Relaxed structures from a DFT study of an adatom of F on free-standing monolayer SnO

They can include metastable forms and reference structures, such as a clean host or a free molecule. Learned potentials proposed many of the starting structures, and made any amorphous part.

A slab (FO50Sn50, charge +1), relaxed in rev-vdW-DF2:
101
Lattice="19.0771 0 0 0 19.0771 0 0 0 18" pbc="T T F"
Sn 17.227 13.105 7.143
Sn 13.089 13.303 7.141
Sn 17.43 17.217 7.143
Sn 13.291 17.426 7.142
Sn 5.505 1.909 7.336
Sn 9.464 1.861 7.34
Sn 13.512 1.918 7.347
Sn 1.853 1.981 7.339
Sn 17.342 2.037 7.325
Sn 9.552 5.506 7.334
Sn 5.718 5.725 7.306
Sn 1.891 5.942 7.335
Sn 13.185 9.403 7.326
Sn 5.938 9.539 7.337
Sn 9.595 9.458 7.339
Sn 17.011 9.532 7.346
Sn 1.978 9.594 7.34
Sn 2.054 13.185 7.331
Sn 9.517 13.507 7.349
Sn 9.392 17.344 7.329
Sn 13.373 5.594 7.397
Sn 17.157 5.849 7.397
Sn 5.854 13.356 7.4
Sn 1.932 17.01 7.351
Sn 5.599 17.165 7.4
O 13.125 11.45 8.293
O 0.005 13.138 8.294
O 15 13.354 8.263
O 17.172 15.008 8.278
O 13.342 15.521 8.273
O 15.513 17.173 8.26
O 11.436 17.394 8.297
O 17.398 19.068 8.297
O 11.532 1.827 8.387
O 7.437 1.885 8.415
O 1.865 4.01 8.413
O 9.58 7.431 8.419
O 4.005 9.569 8.414
O 18.988 9.629 8.388
O 9.621 11.524 8.385
O 1.829 18.99 8.387
O 5.487 0.015 8.549
O 13.557 0.002 8.545
O 15.5 1.906 8.533
O 5.555 3.825 8.496
O 17.284 3.939 8.534
O 11.453 5.485 8.546
O 7.629 5.561 8.483
O 3.808 5.889 8.488
O 13.248 7.502 8.536
O 5.882 7.625 8.498
O 15.026 9.539 8.535
O 16.961 11.452 8.544
O 3.955 13.234 8.545
O 11.433 13.564 8.543
O 1.929 15.024 8.543
O 9.52 15.498 8.532
O 0.013 16.954 8.54
O 7.496 17.291 8.549
O 3.609 1.953 8.632
O 9.504 3.619 8.635
O 13.479 3.697 8.627
O 15.267 5.721 8.612
O 19.073 5.96 8.554
O 1.937 7.835 8.631
O 17.049 7.751 8.622
O 7.836 9.489 8.629
O 5.962 11.43 8.552
O 7.744 13.462 8.637
O 5.729 15.26 8.597
O 3.711 17.055 8.636
O 9.443 0.086 8.661
O 0.079 1.993 8.664
O 11.372 9.444 8.662
O 2 11.37 8.663
Sn 15.256 15.264 8.922
Sn 15.033 11.468 9.61
Sn 19.07 15.035 9.616
Sn 11.451 15.489 9.613
Sn 15.487 19.056 9.61
Sn 7.457 0.084 9.732
Sn 11.47 0.051 9.666
Sn 11.469 3.645 9.735
Sn 7.512 3.727 9.692
Sn 3.713 3.939 9.692
Sn 0.069 3.984 9.729
Sn 7.729 7.506 9.692
Sn 11.381 7.456 9.729
Sn 3.927 7.725 9.693
Sn 19.054 7.806 9.735
Sn 3.989 11.367 9.732
Sn 19.049 11.404 9.666
Sn 7.805 11.452 9.737
Sn 11.396 11.472 9.664
Sn 0.052 19.045 9.666
Sn 3.646 19.066 9.737
Sn 15.388 3.806 9.767
Sn 15.143 7.637 9.767
Sn 3.824 15.139 9.771
Sn 7.631 15.382 9.769
F 15.252 15.266 10.859

A slab (FO50Sn50, net moment 1 μB), relaxed in r2SCAN+rVV10:
101
Lattice="18.7767 0 0 0 18.7767 0 0 0 18" pbc="T T F"
Sn 16.958 1.887 7.334
Sn 13.128 16.838 7.334
Sn 9.425 1.834 7.432
Sn 13.262 1.757 7.409
Sn 1.801 1.96 7.369
Sn 5.545 1.971 7.411
Sn 9.531 5.492 7.425
Sn 5.681 5.587 7.399
Sn 13.19 5.596 7.432
Sn 1.789 5.738 7.385
Sn 16.79 5.75 7.412
Sn 5.757 9.261 7.407
Sn 9.433 9.336 7.399
Sn 1.914 9.356 7.425
Sn 13.053 9.476 7.412
Sn 16.812 9.484 7.432
Sn 5.665 13.105 7.425
Sn 16.955 13.086 7.423
Sn 9.28 13.228 7.385
Sn 13.059 13.218 7.37
Sn 17.085 16.71 7.359
Sn 1.939 16.841 7.422
Sn 5.54 16.986 7.432
Sn 9.269 17.008 7.413
Sn 1.995 13.027 7.453
O 15.118 16.77 8.39
O 17.025 18.674 8.392
O 1.851 0.034 8.46
O 11.397 1.744 8.539
O 7.47 1.922 8.509
O 13.279 3.624 8.538
O 16.846 3.806 8.468
O 1.752 3.892 8.542
O 7.635 5.506 8.525
O 3.721 5.676 8.469
O 9.516 7.385 8.529
O 13.103 7.552 8.509
O 3.872 9.267 8.532
O 18.742 9.423 8.521
O 5.752 11.145 8.531
O 9.343 11.294 8.47
O 14.985 13.171 8.459
O 11.125 13.265 8.543
O 5.601 15.055 8.52
O 11.21 16.951 8.471
O 5.498 0.137 8.593
O 15.172 1.743 8.605
O 18.732 1.934 8.582
O 3.623 2.016 8.571
O 18.642 5.767 8.561
O 5.753 7.386 8.631
O 16.762 7.646 8.609
O 7.632 9.263 8.629
O 14.886 9.526 8.595
O 13.005 11.398 8.573
O 0.112 13.029 8.575
O 1.996 14.91 8.575
O 17.01 14.902 8.643
O 13.081 15.064 8.581
O 9.251 15.153 8.558
O 0.12 16.786 8.639
O 7.376 17.036 8.612
O 13.274 18.624 8.605
O 9.344 0.048 8.697
O 9.516 3.626 8.669
O 5.595 3.799 8.667
O 11.399 5.507 8.668
O 14.976 5.676 8.699
O 1.842 7.545 8.666
O 11.223 9.424 8.665
O 1.993 11.147 8.67
O 16.867 11.301 8.691
O 3.876 13.028 8.671
O 7.475 13.174 8.668
O 3.724 16.931 8.691
Sn 15.239 18.554 9.533
Sn 18.692 3.835 9.712
Sn 3.654 3.857 9.736
Sn 3.799 7.458 9.748
Sn 7.561 11.217 9.747
Sn 11.163 11.364 9.737
Sn 15.066 15 9.737
Sn 11.181 15.103 9.712
Sn 0.022 18.729 9.735
Sn 3.645 0.102 9.752
Sn 7.408 0.102 9.778
Sn 11.405 3.618 9.779
Sn 7.542 3.717 9.766
Sn 15.082 3.71 9.757
Sn 7.639 7.38 9.752
Sn 11.307 7.478 9.766
Sn 14.922 7.614 9.778
Sn 18.696 7.591 9.764
Sn 3.889 11.131 9.774
Sn 0.04 11.22 9.789
Sn 14.919 11.378 9.753
Sn 0.103 14.92 9.802
Sn 3.804 14.981 9.789
Sn 7.43 15.1 9.764
Sn 11.308 18.716 9.758
F 16.478 17.315 10.666

A slab (FO50Sn50, net moment 1 μB), relaxed in rev-vdW-DF2:
101
Lattice="19.0771 0 0 0 19.0771 0 0 0 18" pbc="T T F"
Sn 13.498 1.763 7.347
Sn 17.251 1.907 7.282
Sn 1.811 2.004 7.323
Sn 5.782 5.663 7.347
Sn 1.803 5.845 7.335
Sn 5.88 9.379 7.349
Sn 9.599 9.476 7.347
Sn 13.256 13.45 7.324
Sn 9.415 13.454 7.335
Sn 17.386 16.951 7.288
Sn 13.349 17.086 7.282
Sn 9.585 1.852 7.374
Sn 5.617 2.02 7.359
Sn 9.71 5.554 7.368
Sn 13.414 5.677 7.374
Sn 17.047 5.859 7.358
Sn 1.958 9.489 7.365
Sn 13.245 9.646 7.359
Sn 17.065 9.651 7.376
Sn 2.06 13.204 7.384
Sn 5.773 13.301 7.365
Sn 17.233 13.275 7.359
Sn 1.99 17.104 7.358
Sn 5.614 17.274 7.376
Sn 9.401 17.293 7.358
O 15.394 17.014 8.326
O 17.323 18.94 8.328
O 1.881 0.035 8.395
O 7.588 1.957 8.438
O 17.118 3.872 8.398
O 3.777 5.769 8.405
O 13.31 7.675 8.439
O 19.04 9.577 8.447
O 9.491 11.479 8.405
O 15.225 13.383 8.394
O 5.688 15.298 8.445
O 11.385 17.221 8.401
O 5.56 0.167 8.546
O 11.604 1.748 8.475
O 15.443 1.751 8.55
O 3.654 2.075 8.527
O 13.516 3.657 8.474
O 1.751 3.981 8.501
O 7.784 5.567 8.464
O 18.916 5.889 8.517
O 9.696 7.477 8.468
O 3.962 9.386 8.466
O 15.097 9.705 8.548
O 5.874 11.296 8.466
O 13.187 11.608 8.529
O 0.142 13.206 8.499
O 11.278 13.507 8.503
O 2.06 15.121 8.499
O 9.37 15.421 8.513
O 13.507 18.895 8.55
O 19.027 1.963 8.57
O 9.694 3.658 8.627
O 5.681 3.863 8.642
O 11.608 5.57 8.626
O 5.873 7.476 8.593
O 1.871 7.671 8.638
O 17.004 7.796 8.562
O 7.784 9.384 8.591
O 11.401 9.579 8.64
O 2.054 11.296 8.623
O 3.968 13.208 8.623
O 7.591 13.386 8.64
O 17.312 15.113 8.583
O 13.293 15.31 8.569
O 0.151 17.025 8.579
O 7.467 17.336 8.566
O 9.492 0.052 8.664
O 15.213 5.769 8.666
O 17.135 11.484 8.661
O 3.783 17.205 8.661
Sn 15.51 18.826 9.482
Sn 3.688 0.116 9.712
Sn 7.513 0.121 9.735
Sn 11.614 3.65 9.733
Sn 7.676 3.764 9.722
Sn 15.336 3.761 9.708
Sn 3.699 3.935 9.699
Sn 18.973 3.914 9.677
Sn 7.79 7.47 9.709
Sn 3.872 7.567 9.705
Sn 11.501 7.585 9.723
Sn 15.144 7.75 9.735
Sn 18.982 7.734 9.722
Sn 3.98 11.281 9.724
Sn 0.057 11.389 9.737
Sn 7.693 11.385 9.705
Sn 11.326 11.56 9.699
Sn 15.147 11.576 9.713
Sn 0.137 15.127 9.739
Sn 3.877 15.206 9.737
Sn 15.333 15.231 9.695
Sn 7.529 15.355 9.722
Sn 11.344 15.363 9.677
Sn 0.032 19.002 9.693
Sn 11.498 19.004 9.709
F 16.724 17.61 10.718

A slab (FO50Sn50, charge -1), relaxed in rev-vdW-DF2:
101
Lattice="19.0771 0 0 0 19.0771 0 0 0 18" pbc="T T F"
Sn 13.17 17.354 7.236
Sn 2.052 1.789 7.277
Sn 17.292 1.767 7.288
Sn 5.66 1.976 7.291
Sn 13.287 1.957 7.298
Sn 9.335 2.112 7.286
Sn 13.484 5.591 7.298
Sn 17.306 5.592 7.305
Sn 1.845 5.795 7.309
Sn 9.471 5.785 7.291
Sn 5.524 5.922 7.295
Sn 9.658 9.393 7.278
Sn 13.502 9.428 7.302
Sn 5.652 9.599 7.309
Sn 17.125 9.612 7.342
Sn 5.855 13.216 7.304
Sn 9.678 13.231 7.288
Sn 1.836 13.397 7.342
Sn 13.301 13.446 7.289
Sn 2.019 17.02 7.301
Sn 5.855 17.041 7.297
Sn 9.487 17.238 7.298
Sn 17.079 17.221 7.288
Sn 1.701 9.745 7.356
Sn 16.993 13.53 7.387
O 13.027 15.426 8.188
O 15.098 17.496 8.185
O 15.315 1.847 8.344
O 1.979 3.775 8.342
O 11.489 5.667 8.338
O 7.673 9.465 8.342
O 9.597 15.209 8.344
O 5.778 19.036 8.337
O 9.334 0.198 8.364
O 0.206 1.742 8.444
O 11.25 2.112 8.364
O 5.541 3.999 8.378
O 7.448 5.904 8.377
O 17.242 7.562 8.365
O 1.734 7.799 8.425
O 11.611 9.331 8.441
O 3.648 9.711 8.424
O 9.704 11.24 8.444
O 13.407 11.353 8.378
O 3.886 13.28 8.364
O 0.095 17.114 8.378
O 2.116 18.912 8.438
O 17.355 3.623 8.478
O 15.448 5.53 8.469
O 13.534 7.436 8.486
O 16.997 11.605 8.464
O 7.822 13.168 8.48
O 18.92 13.526 8.462
O 5.917 15.076 8.467
O 4.011 16.989 8.486
O 13.14 0.212 8.584
O 3.88 1.871 8.587
O 7.438 2.097 8.561
O 13.401 3.76 8.591
O 9.35 4.007 8.562
O 0.062 5.659 8.598
O 3.641 5.9 8.566
O 9.577 7.564 8.587
O 5.546 7.804 8.568
O 15.335 9.452 8.594
O 18.903 9.699 8.624
O 5.788 11.381 8.598
O 1.748 11.62 8.624
O 11.493 13.254 8.568
O 15.045 13.501 8.622
O 1.996 15.186 8.593
O 17.023 15.478 8.622
O 7.685 17.124 8.591
O 11.232 17.384 8.584
O 17.271 19.028 8.568
Sn 15.184 0.004 9.593
Sn 7.565 0.066 9.637
Sn 0.14 3.673 9.64
Sn 15.385 3.661 9.644
Sn 3.753 3.876 9.644
Sn 11.382 3.88 9.637
Sn 7.431 4.016 9.647
Sn 11.568 7.5 9.637
Sn 7.571 7.691 9.644
Sn 7.773 11.305 9.64
Sn 11.578 11.312 9.629
Sn 7.783 15.14 9.643
Sn 11.44 15.341 9.593
Sn 0.135 18.945 9.629
Sn 3.945 18.956 9.636
Sn 11.242 0.204 9.652
Sn 15.395 7.498 9.652
Sn 19.01 7.679 9.676
Sn 3.63 7.816 9.672
Sn 3.768 11.512 9.676
Sn 15.192 11.498 9.723
Sn 3.949 15.128 9.651
Sn 19.027 15.33 9.723
Sn 18.867 11.657 9.751
Sn 15.354 15.17 9.955
F 16.74 13.782 10.764

A slab (FO50Sn50, charge -2, net moment 1 μB), relaxed in r2SCAN+rVV10:
101
Lattice="18.7767 0 0 0 18.7767 0 0 0 18" pbc="T T F"
Sn 16.785 17.012 7.015
Sn 2.113 12.908 7.225
Sn 13.384 1.632 7.326
Sn 9.438 1.816 7.31
Sn 16.957 1.808 7.324
Sn 5.49 2.02 7.327
Sn 9.592 5.431 7.325
Sn 5.712 5.571 7.334
Sn 13.199 5.585 7.311
Sn 1.78 5.744 7.323
Sn 16.744 5.772 7.296
Sn 5.863 9.159 7.314
Sn 1.945 9.33 7.32
Sn 9.449 9.316 7.332
Sn 13.002 9.537 7.328
Sn 16.782 9.579 7.301
Sn 5.685 13.074 7.317
Sn 9.275 13.244 7.32
Sn 13.214 16.837 7.323
Sn 5.441 17.014 7.299
Sn 9.248 17.047 7.296
Sn 1.742 1.991 7.38
Sn 13.035 13.279 7.379
Sn 17.043 13.288 7.48
Sn 1.734 16.759 7.478
O 0.232 12.761 8.136
O 2.264 14.794 8.125
O 5.467 0.174 8.448
O 11.442 1.687 8.369
O 7.447 1.957 8.364
O 13.326 3.576 8.366
O 16.771 3.864 8.359
O 7.711 5.445 8.41
O 3.737 5.703 8.37
O 18.601 5.809 8.424
O 9.576 7.317 8.406
O 13.06 7.579 8.363
O 3.973 9.16 8.357
O 18.72 9.451 8.362
O 5.858 11.051 8.356
O 9.316 11.29 8.369
O 5.564 15.075 8.359
O 9.21 15.195 8.428
O 15.199 16.648 8.433
O 11.158 17.021 8.356
O 17.151 18.6 8.432
O 1.783 0.187 8.523
O 3.634 2.082 8.527
O 18.682 2.073 8.542
O 16.724 7.691 8.461
O 14.848 9.556 8.452
O 12.942 11.392 8.53
O 14.842 13.238 8.521
O 11.056 13.272 8.546
O 12.954 15.113 8.545
O 7.324 17.068 8.459
O 9.297 0.087 8.59
O 15.213 1.693 8.607
O 9.573 3.567 8.572
O 5.607 3.841 8.624
O 1.75 3.966 8.552
O 11.45 5.451 8.577
O 14.925 5.722 8.591
O 5.842 7.31 8.606
O 1.833 7.556 8.595
O 7.71 9.184 8.606
O 11.179 9.422 8.621
O 2.119 11.012 8.617
O 16.797 11.356 8.56
O 3.999 12.898 8.614
O 7.459 13.19 8.59
O 3.665 17.004 8.558
O 13.327 18.579 8.608
O 17.059 14.482 9.194
O 0.547 16.742 9.196
Sn 7.357 0.12 9.628
Sn 11.481 3.537 9.631
Sn 15.069 3.702 9.643
Sn 18.62 3.907 9.634
Sn 3.824 7.449 9.648
Sn 18.644 7.65 9.619
Sn 14.897 7.664 9.629
Sn 7.569 11.202 9.647
Sn 0.084 11.281 9.588
Sn 3.736 14.939 9.584
Sn 7.366 15.151 9.618
Sn 11.116 15.174 9.634
Sn 11.317 18.72 9.644
Sn 3.615 0.102 9.668
Sn 7.578 3.685 9.659
Sn 3.655 3.896 9.684
Sn 7.727 7.298 9.676
Sn 11.334 7.45 9.658
Sn 3.984 11.034 9.655
Sn 11.125 11.372 9.683
Sn 14.923 11.409 9.67
Sn 15.258 18.538 9.707
Sn 15.097 14.976 9.844
Sn 0.046 18.704 9.843
Sn 18.669 15.132 10.349
F 17.286 16.522 10.985

A slab (FO50Sn50, charge -2, net moment 1 μB), relaxed in rev-vdW-DF2:
101
Lattice="19.0771 0 0 0 19.0771 0 0 0 18" pbc="T T F"
Sn 17.077 17.26 6.94
Sn 16.995 5.883 7.235
Sn 17.042 9.742 7.242
Sn 2.162 13.099 7.168
Sn 5.519 17.299 7.239
Sn 9.382 17.342 7.235
Sn 13.611 1.651 7.264
Sn 9.591 1.845 7.251
Sn 17.226 1.839 7.252
Sn 1.753 2.034 7.314
Sn 5.562 2.068 7.263
Sn 9.759 5.504 7.266
Sn 5.805 5.655 7.274
Sn 13.412 5.677 7.252
Sn 1.796 5.852 7.259
Sn 5.97 9.291 7.256
Sn 1.984 9.474 7.265
Sn 9.603 9.461 7.275
Sn 13.193 9.704 7.267
Sn 5.784 13.281 7.263
Sn 9.408 13.466 7.26
Sn 13.232 13.505 7.319
Sn 13.427 17.106 7.254
Sn 17.332 13.493 7.427
Sn 1.767 17.011 7.419
O 0.248 12.942 8.073
O 2.32 15.019 8.063
O 11.639 1.705 8.306
O 7.559 1.998 8.293
O 13.553 3.627 8.302
O 17.029 3.94 8.287
O 7.846 5.518 8.347
O 3.793 5.798 8.3
O 9.741 7.42 8.346
O 13.26 7.709 8.296
O 4.051 9.292 8.3
O 19.021 9.601 8.298
O 5.966 11.214 8.297
O 9.458 11.472 8.303
O 5.656 15.322 8.297
O 15.451 16.902 8.34
O 11.326 17.305 8.287
O 17.431 18.891 8.335
O 1.802 0.192 8.45
O 5.534 0.2 8.391
O 18.879 5.926 8.362
O 16.972 7.838 8.414
O 15.063 9.729 8.392
O 9.336 15.46 8.365
O 7.424 17.367 8.41
O 3.668 2.136 8.467
O 18.97 2.115 8.491
O 9.739 3.613 8.528
O 1.757 4.052 8.493
O 11.646 5.528 8.532
O 17.065 11.537 8.519
O 13.126 11.594 8.476
O 11.209 13.504 8.493
O 15.075 13.456 8.455
O 13.149 15.364 8.498
O 3.722 17.28 8.513
O 9.44 0.102 8.553
O 15.469 1.713 8.562
O 5.689 3.908 8.582
O 15.155 5.827 8.552
O 5.949 7.411 8.56
O 1.862 7.68 8.555
O 7.846 9.316 8.563
O 11.35 9.577 8.583
O 2.171 11.176 8.576
O 4.081 13.094 8.575
O 7.577 13.404 8.553
O 13.553 18.866 8.56
O 17.338 14.702 9.162
O 0.553 17.004 9.15
Sn 0.092 11.451 9.542
Sn 3.806 15.174 9.537
Sn 3.656 0.114 9.616
Sn 7.459 0.143 9.58
Sn 11.68 3.583 9.583
Sn 7.698 3.74 9.609
Sn 15.315 3.765 9.593
Sn 3.696 3.971 9.633
Sn 18.902 3.982 9.579
Sn 7.863 7.399 9.63
Sn 3.89 7.56 9.6
Sn 11.518 7.568 9.611
Sn 15.118 7.805 9.582
Sn 18.933 7.781 9.572
Sn 4.064 11.198 9.613
Sn 7.696 11.376 9.601
Sn 11.288 11.568 9.637
Sn 15.152 11.603 9.621
Sn 7.477 15.409 9.571
Sn 11.28 15.435 9.581
Sn 15.515 18.824 9.644
Sn 11.501 19.02 9.593
Sn 15.346 15.214 9.786
Sn 0.045 18.996 9.78
Sn 18.98 15.364 10.315
F 17.601 16.742 11.06
